Relaxed crystal structures

Rb3Cu8S6 (C2/m), relaxed in PBE:
{"group": "C2/m", "cell": {"a": 17.999, "b": 3.906, "c": 10.11, "beta": 108.4}, "sites": [["Rb", "2a", 0, 0, 0], ["Rb", "4i", 0.1941, 0, 0.2972], ["Cu", "4i", 0.0145, 0, 0.6397], ["Cu", "4i", 0.1955, 0, 0.9116], ["Cu", "4i", 0.4076, 0, 0.2036], ["Cu", "4i", 0.4125, 0, 0.4606], ["S", "4i", 0.1484, 0, 0.6549], ["S", "4i", 0.3355, 0, 0.9809], ["S", "4i", 0.4589, 0, 0.6975]]}

RbMo3S3 (P63/m), relaxed in PBE:
{"group": "P6_3/m", "cell": {"a": 9.231, "c": 4.445}, "sites": [["Rb", "2d", "2/3", "1/3", 0.25], ["Mo", "6h", 0.1794, 0.149, 0.25], ["S", "6h", 0.0585, 0.337, 0.25]]}

Cu3SbS4 (I-42m), relaxed in PBE:
{"group": "I-42m", "cell": {"a": 5.434, "c": 10.823}, "sites": [["Sb", "2a", 0, 0, 0], ["Cu", "2b", 0, 0, 0.5], ["Cu", "4d", 0, 0.5, 0.25], ["S", "8i", 0.2649, 0.2649, 0.1329]]}

RbCuSe (P63/mmc), relaxed in PBE:
{"group": "P6_3/mmc", "cell": {"a": 4.226, "c": 10.489}, "sites": [["Rb", "2a", 0, 0, 0], ["Cu", "2c", "1/3", "2/3", 0.25], ["Se", "2d", "1/3", "2/3", 0.75]]}

RbCuS (P63/mmc), relaxed in PBE:
{"group": "P6_3/mmc", "cell": {"a": 4.023, "c": 10.293}, "sites": [["Rb", "2a", 0, 0, 0], ["Cu", "2c", "1/3", "2/3", 0.25], ["S", "2d", "1/3", "2/3", 0.75]]}

TlCuS2 (Pna21), relaxed in PBE:
{"group": "Pna2_1", "cell": {"a": 6.962, "b": 8.041, "c": 6.592}, "sites": [["Tl", "4a", 0.086, 0.1238, 0], ["Cu", "4a", 0.423, 0.1265, 0.4983], ["S", "4a", 0.4346, 0.1026, 0.85], ["S", "4a", 0.1043, 0.1475, 0.3997]]}
